Relaxed surfaces of La3VO6 (Cmc21)

Miller indices refer to the conventional cell with roughly a = 9.5 Å, b = 11.9 Å, c = 5.8 Å. A slab's termination, or an adsorbate's site, needn't be the most stable one. Unless it was free, the lattice is the bulk crystal's, which may come from another functional.

A (350) slab (24 La, 48 O and 8 V atoms, net moment 14 μB), relaxed in r2SCAN+U with the first 22 atoms held:
80
Lattice="5.7422 0 0 0 29.4915 0 0 0 22.2186" pbc="T T F"
O 1.5 4.878 6.824
O 1.785 14.432 6.857
O 1.352 24.614 6.891
La 0.125 6.623 7.028
O 4.388 18.357 7.003
O 4.091 28.411 6.992
O 4.239 8.596 7.06
La 5.417 20.522 7.076
La 2.623 26.757 7.081
La 2.922 0.94 7.241
V 2.601 12.911 7.24
La 2.697 16.702 7.237
O 1.404 28.567 7.248
La 5.494 10.323 7.26
O 4.331 12.709 7.297
O 4.518 22.846 7.326
O 1.244 8.709 7.352
V 5.437 24.377 7.362
O 4.227 2.836 7.552
O 1.448 18.951 7.552
O 1.469 11.996 8.461
O 4.498 25.59 8.469
O 1.41 21.526 8.441
La 2.659 4.487 8.607
O 1.493 2.106 8.833
O 4.303 6.239 8.845
O 4.154 15.952 8.836
V 2.429 19.948 8.845
La 5.502 28.156 8.799
V 5.341 2.312 8.942
La 2.902 8.229 8.899
La 0 14.155 8.851
La 2.623 23.504 8.945
O 1.354 6.383 9.108
O 1.331 16.202 9.079
O 4.327 20.246 9.074
O 4.269 0.672 9.208
La 5.494 17.89 9.305
O 1.807 26.462 9.384
O 4.449 10.321 9.482
O 1.529 19.371 10.365
O 4.681 3.108 10.513
La 2.615 11.807 10.465
O 4.179 13.489 10.562
O 4.136 23.226 10.581
O 1.396 28.9 10.62
La 5.635 6.532 10.841
O 1.116 8.755 10.788
O 1.261 13.751 10.931
La 5.741 21.389 10.919
O 1.329 23.478 10.904
V 2.359 27.337 10.898
La 2.71 1.519 10.985
La 2.852 15.634 11.007
O 4.162 27.567 10.997
V 5.342 9.947 11.113
La 5.395 25.143 11.201
O 4.096 8.291 11.268
O 4.264 17.672 11.374
O 1.78 4.017 11.509
O 1.03 10.969 12.122
O 1.403 26.827 12.236
O 4.033 10.9 12.257
La 5.402 13.062 12.445
O 1.473 16.995 12.403
O 4.087 20.961 12.414
V 2.641 5.269 12.469
La 2.61 19.211 12.499
La 2.465 9.029 12.614
La 5.711 28.899 12.581
O 4.252 1.109 12.656
La 5.535 3.045 12.673
O 4.368 5.196 12.673
V 5.393 16.794 12.705
O 1.377 21.081 12.748
La 2.915 22.906 12.668
O 1.201 1.244 12.762
O 1.679 6.686 12.792
O 4.525 15.114 12.9
O 4.375 24.668 12.978

A (350) slab with O2H added as an adsorbate (1 H, 24 La, 50 O and 8 V atoms, net moment 15 μB), relaxed in r2SCAN+U with the first 22 atoms held:
83
Lattice="5.7422 0 0 0 29.4915 0 0 0 22.2186" pbc="T T F"
O 1.5 4.878 6.824
O 1.785 14.432 6.857
O 1.352 24.614 6.891
La 0.125 6.623 7.028
O 4.388 18.357 7.003
O 4.091 28.411 6.992
O 4.239 8.596 7.06
La 5.417 20.522 7.076
La 2.623 26.757 7.081
La 2.922 0.94 7.241
V 2.601 12.911 7.24
La 2.697 16.702 7.237
O 1.404 28.567 7.248
La 5.494 10.323 7.26
O 4.331 12.709 7.297
O 4.518 22.846 7.326
O 1.244 8.709 7.352
V 5.437 24.377 7.362
O 4.227 2.836 7.552
O 1.448 18.951 7.552
O 1.469 11.996 8.461
O 4.498 25.59 8.469
O 1.414 21.541 8.473
La 2.666 4.452 8.624
O 1.495 2.166 8.849
La 5.683 14.154 8.846
V 2.431 19.982 8.828
La 5.515 28.109 8.824
V 5.334 2.312 8.95
O 4.317 6.277 8.895
La 2.885 8.212 8.909
O 4.116 15.978 8.858
O 1.275 16.201 9.037
La 2.621 23.617 8.984
O 1.393 6.418 9.095
O 4.346 20.204 9.094
O 4.29 0.671 9.181
La 5.487 17.91 9.348
O 1.786 26.376 9.338
O 4.561 10.406 9.561
O 1.563 19.327 10.353
O 4.585 3.15 10.476
La 2.541 11.876 10.521
O 4.106 13.54 10.591
O 4.138 23.232 10.603
O 1.371 28.907 10.596
O 1.126 8.831 10.739
La 5.719 6.469 10.869
O 1.16 13.76 10.869
La 2.771 15.634 10.918
La 0.001 21.431 10.899
O 1.336 23.477 10.935
V 2.392 27.281 10.882
La 2.718 1.394 10.957
O 4.258 27.559 11.047
V 5.241 9.935 11.125
La 5.427 25.188 11.297
O 4.225 8.356 11.413
O 1.599 4.293 11.451
O 4.343 17.521 11.52
O 0.825 10.945 12.111
O 3.906 10.882 12.231
O 1.304 16.98 12.343
O 1.335 26.796 12.272
O 4.075 20.904 12.382
V 2.67 5.325 12.492
La 2.591 19.23 12.482
O 4.262 1.103 12.626
La 5.503 3.01 12.627
La 5.401 13.15 12.564
La 0.02 28.841 12.563
O 1.219 1.308 12.727
O 4.395 5.238 12.717
La 2.362 9.055 12.657
V 5.394 16.472 12.743
O 1.361 21.041 12.746
La 2.927 22.91 12.68
O 1.685 6.825 12.773
O 4.078 15.205 12.9
O 4.401 24.572 13.058
H 2.445 14.789 13.677
O 1.764 14.112 13.898
O 0.483 14.822 14.04

A (350) slab with O2H added as an adsorbate (1 H, 24 La, 50 O and 8 V atoms, net moment 15 μB), relaxed in r2SCAN+U with the first 22 atoms held:
83
Lattice="5.7422 0 0 0 29.4915 0 0 0 22.2186" pbc="T T F"
O 1.5 4.878 6.824
O 1.785 14.432 6.857
O 1.352 24.614 6.891
La 0.125 6.623 7.028
O 4.388 18.357 7.003
O 4.091 28.411 6.992
O 4.239 8.596 7.06
La 5.417 20.522 7.076
La 2.623 26.757 7.081
La 2.922 0.94 7.241
V 2.601 12.911 7.24
La 2.697 16.702 7.237
O 1.404 28.567 7.248
La 5.494 10.323 7.26
O 4.331 12.709 7.297
O 4.518 22.846 7.326
O 1.244 8.709 7.352
V 5.437 24.377 7.362
O 4.227 2.836 7.552
O 1.448 18.951 7.552
O 1.469 11.996 8.461
O 4.498 25.59 8.469
O 1.409 21.553 8.494
La 2.627 4.45 8.607
O 4.279 6.181 8.821
La 5.724 14.117 8.845
V 2.446 19.963 8.832
La 5.519 28.162 8.832
O 1.465 2.157 8.85
La 2.894 8.223 8.888
O 4.148 15.959 8.868
V 5.308 2.349 8.979
O 1.333 16.176 9.038
La 2.629 23.623 8.95
O 4.356 20.227 9.098
O 4.259 0.707 9.209
O 1.316 6.408 9.167
O 1.763 26.366 9.315
O 4.417 10.318 9.37
La 5.545 17.873 9.392
O 1.548 19.417 10.367
O 4.613 3.267 10.499
La 2.661 11.803 10.497
O 4.104 23.174 10.634
O 1.367 28.937 10.61
O 1.464 9.405 10.67
O 4.221 13.521 10.652
La 5.53 6.12 10.827
La 0.054 21.48 10.78
V 5.32 9.722 10.887
O 1.265 13.739 10.869
La 2.807 15.608 10.9
O 1.324 23.51 10.898
V 2.393 27.28 10.86
La 2.657 1.445 10.984
O 4.285 27.535 11.027
La 5.413 25.239 11.246
O 4.278 8.178 11.303
O 4.155 17.612 11.385
O 1.496 4.264 11.595
O 1.171 17.013 11.959
O 4.346 10.817 12.131
O 1.284 26.752 12.25
La 5.576 12.969 12.481
O 4.23 1.071 12.6
V 2.521 5.43 12.607
O 1.604 6.958 12.622
O 1.525 11.367 12.61
La 2.37 19.086 12.626
O 4.185 20.893 12.637
La 0.012 28.812 12.561
La 5.448 2.975 12.734
La 2.562 9.203 12.667
O 1.361 21.098 12.669
La 2.883 23.018 12.675
O 1.189 1.292 12.784
V 5.235 16.976 12.797
O 4.227 5.138 12.859
O 4.741 15.323 12.941
O 4.332 24.632 13.024
H 4.929 20.655 13.212
O 4.378 18.214 14.019
O 0.097 18.234 14.069

A (350) slab with O2H added as an adsorbate (1 H, 24 La, 50 O and 8 V atoms, net moment 15 μB), relaxed in r2SCAN+U with the first 22 atoms held:
83
Lattice="5.7422 0 0 0 29.4915 0 0 0 22.2186" pbc="T T F"
O 1.5 4.878 6.824
O 1.785 14.432 6.857
O 1.352 24.614 6.891
La 0.125 6.623 7.028
O 4.388 18.357 7.003
O 4.091 28.411 6.992
O 4.239 8.596 7.06
La 5.417 20.522 7.076
La 2.623 26.757 7.081
La 2.922 0.94 7.241
V 2.601 12.911 7.24
La 2.697 16.702 7.237
O 1.404 28.567 7.248
La 5.494 10.323 7.26
O 4.331 12.709 7.297
O 4.518 22.846 7.326
O 1.244 8.709 7.352
V 5.437 24.377 7.362
O 4.227 2.836 7.552
O 1.448 18.951 7.552
O 1.469 11.996 8.461
O 4.498 25.59 8.469
O 1.416 21.533 8.462
La 2.678 4.498 8.613
O 1.509 2.105 8.822
La 5.691 14.127 8.846
V 2.438 19.95 8.823
La 5.505 28.161 8.802
V 5.358 2.309 8.922
O 4.322 6.274 8.894
La 2.897 8.265 8.906
O 4.116 15.99 8.859
O 1.281 16.221 9.034
La 2.629 23.525 8.954
O 1.394 6.397 9.103
O 4.343 20.231 9.087
O 4.282 0.668 9.203
La 5.484 17.885 9.353
O 1.814 26.448 9.388
O 4.47 10.374 9.483
O 1.57 19.353 10.361
O 4.694 3.114 10.478
La 2.583 11.85 10.506
O 4.126 13.562 10.589
O 4.149 23.216 10.585
O 1.417 28.902 10.618
O 1.222 8.789 10.751
La 5.717 6.578 10.858
O 1.171 13.777 10.853
La 2.77 15.605 10.918
La 0.018 21.39 10.908
O 1.343 23.472 10.921
V 2.371 27.338 10.896
La 2.739 1.548 10.979
O 4.171 27.542 11.002
V 5.249 9.94 11.153
La 5.407 25.144 11.222
O 1.809 4.033 11.484
O 4.236 8.338 11.498
O 4.343 17.565 11.514
O 0.855 10.985 12.116
O 1.414 26.82 12.231
O 3.842 10.96 12.299
O 1.31 17.018 12.326
O 4.096 20.913 12.394
V 2.694 5.333 12.507
La 2.615 19.192 12.476
O 4.302 1.131 12.624
La 5.603 3.078 12.611
La 5.41 13.122 12.551
La 0.005 28.928 12.59
O 4.44 5.188 12.662
La 2.388 9.131 12.666
V 5.401 16.48 12.74
O 1.391 21.048 12.746
La 2.937 22.883 12.67
O 1.256 1.244 12.778
O 1.687 6.732 12.803
O 4.077 15.247 12.903
O 4.405 24.615 12.999
H 2.446 14.861 13.707
O 1.77 14.173 13.892
O 0.474 14.858 14.002

A (110) slab (6 La, 12 O and 2 V atoms, net moment 4 μB), relaxed in r2SCAN+U with the first 10 atoms held:
20
Lattice="5.7422 0 0 0 7.5646 0 0 0 22.3172" pbc="T T F"
La 5.522 2.784 8.448
O 4.176 0.823 8.648
O 1.305 1.045 8.824
La 5.733 6.591 9.135
O 1.469 4.459 9.267
O 4.341 3.106 10.553
La 2.862 0.974 10.684
O 4.176 6.52 10.996
O 1.305 6.742 11.172
La 2.651 4.781 11.372
O 1.827 2.978 6.853
La 2.554 0.797 6.988
O 1.627 6.334 7.119
V 2.437 4.665 7.596
O 4.262 4.826 7.941
O 1.39 2.738 11.876
V 5.307 2.899 12.224
O 4.498 1.232 12.704
La 5.425 6.768 12.832
O 4.695 4.588 12.966

A (110) slab with H added as an adsorbate (1 H, 6 La, 12 O and 2 V atoms, net moment 5 μB), relaxed in r2SCAN+U with the first 6 atoms held:
21
Lattice="5.7422 0 0 0 7.5646 0 0 0 22.3172" pbc="T T F"
O 1.827 2.978 6.852
La 2.554 0.797 6.987
O 1.627 6.334 7.118
V 2.437 4.665 7.595
O 4.262 4.826 7.94
La 5.522 2.784 8.447
O 4.229 0.783 8.444
O 1.336 0.975 8.896
La 0.014 6.508 9.042
O 1.352 4.456 9.203
O 4.355 2.94 10.537
La 2.911 0.914 10.772
O 4.22 6.412 10.936
La 2.679 4.594 11.129
O 1.32 6.651 11.26
O 1.481 2.588 11.789
V 5.451 2.77 12.183
O 4.564 1.134 12.7
La 5.458 6.671 12.809
O 4.386 4.332 13.108
H 4.002 4.015 13.935

A (110) slab with H added as an adsorbate (1 H, 6 La, 12 O and 2 V atoms, net moment 5 μB), relaxed in r2SCAN+U with the first 6 atoms held:
21
Lattice="5.7422 0 0 0 7.5646 0 0 0 22.3172" pbc="T T F"
O 1.827 2.978 6.852
La 2.554 0.797 6.987
O 1.627 6.334 7.118
V 2.437 4.665 7.595
O 4.262 4.826 7.94
La 5.522 2.784 8.447
O 4.23 0.794 8.418
O 1.323 0.977 8.907
La 0.01 6.5 9.057
O 1.392 4.445 9.228
O 4.374 2.853 10.55
La 2.825 0.937 10.734
O 4.201 6.584 10.936
La 2.776 4.662 11.196
O 1.282 6.627 11.227
O 1.51 2.667 11.851
V 5.456 2.852 12.167
O 4.72 4.458 12.825
La 5.487 6.537 12.872
O 4.452 1.273 12.95
H 3.909 1.502 13.717

A (110) slab with H added as an adsorbate (1 H, 6 La, 12 O and 2 V atoms, net moment 3 μB), relaxed in r2SCAN+U with the first 6 atoms held:
21
Lattice="5.7422 0 0 0 7.5646 0 0 0 22.3172" pbc="T T F"
O 1.827 2.978 6.852
La 2.554 0.797 6.987
O 1.627 6.334 7.118
V 2.437 4.665 7.595
O 4.262 4.826 7.94
La 5.522 2.784 8.447
O 4.193 0.809 8.479
O 1.305 0.983 8.87
La 5.718 6.491 9.035
O 1.379 4.445 9.229
O 4.3 2.915 10.561
La 2.822 0.895 10.727
O 4.123 6.473 10.934
O 1.209 6.675 11.106
La 2.632 4.692 11.3
O 1.354 2.608 11.781
V 5.33 2.768 12.091
O 4.655 1.224 12.645
O 4.879 4.326 12.765
La 5.504 6.602 12.827
H 2.057 5.815 13.437

A (110) slab with H added as an adsorbate (1 H, 6 La, 12 O and 2 V atoms, net moment 5 μB), relaxed in r2SCAN+U with the first 6 atoms held:
21
Lattice="5.7422 0 0 0 7.5646 0 0 0 22.3172" pbc="T T F"
O 1.827 2.978 6.852
La 2.554 0.797 6.987
O 1.627 6.334 7.118
V 2.437 4.665 7.595
O 4.262 4.826 7.94
La 5.522 2.784 8.447
O 4.259 0.774 8.371
O 1.331 0.967 8.92
La 0.028 6.5 9.04
O 1.371 4.459 9.214
O 4.365 2.857 10.515
La 2.837 0.966 10.744
O 4.249 6.614 10.915
La 2.835 4.609 11.165
O 1.373 6.601 11.385
O 1.614 2.693 11.912
V 5.518 2.836 12.211
La 5.417 6.575 12.826
O 4.561 4.544 12.905
O 4.253 1.262 13.027
H 3.593 1.684 13.589

A (110) slab (6 La, 12 O and 2 V atoms, net moment 4 μB), relaxed in r2SCAN+U with the first 6 atoms held:
20
Lattice="5.7422 0 0 0 7.5646 0 0 0 22.3172" pbc="T T F"
O 1.827 2.978 6.852
La 2.554 0.797 6.987
O 1.627 6.334 7.118
V 2.437 4.665 7.595
O 4.262 4.826 7.94
La 5.522 2.784 8.447
O 4.277 0.784 8.347
O 1.342 0.969 8.931
La 0.007 6.51 9.017
O 1.357 4.48 9.207
O 4.306 2.884 10.506
La 2.841 0.944 10.808
O 4.203 6.517 10.858
La 2.748 4.601 11.145
O 1.376 6.609 11.406
O 1.399 2.7 11.836
V 5.315 2.784 12.219
O 4.513 1.154 12.743
La 5.389 6.617 12.8
O 4.612 4.436 12.861
